Relaxed structures from a DFT study of the gas-phase protolysis SiH2Cl2 + N2H4 → SiHCl2NHNH2 + H2

They can include metastable forms and fragments. Learned potentials proposed many of the starting structures.

A free molecule (2 Cl, 4 H, 2 N and 1 Si atoms, singlet), relaxed in ωB97X-D3(BJ):
9
pbc="F F F"
N -1.201 0.854 0.31
H -0.982 1.825 0.118
H -1.903 0.798 1.036
N -0.046 0.13 0.691
H 0.517 0.512 1.439
Si 0.585 -0.825 -0.564
H -0.393 -1.799 -1.062
Cl 2.221 -1.773 0.211
Cl 1.203 0.278 -2.179
